Relaxed structures from a DFT study of a free-standing 0.44 nm thick (11-20) film of WC (P-6m2); 3 atomic layers

They can include metastable forms, forms that only their symmetry keeps from distorting, and reference structures, such as a clean host or a free molecule. Many lattices were held, and may come from another functional.

A film (3 C and 3 W atoms), relaxed in PBEsol:
6
Lattice="2.8405 0 0 0 5.0513 0 0 0 17.9" pbc="T T F"
W 0 0.109 7.616
C 1.42 1.581 7.65
W 0 2.539 8.95
C 1.42 4.184 8.95
W 0 0.109 10.284
C 1.42 1.581 10.25

A film (3 C and 3 W atoms, spin-polarized), relaxed in r2SCAN:
6
Lattice="2.8405 0 0 0 5.0513 0 0 0 17.9" pbc="T T F"
W 0 0.115 7.594
C 1.42 1.578 7.635
W 0 2.534 8.95
C 1.42 4.183 8.95
W 0 0.115 10.306
C 1.42 1.578 10.265
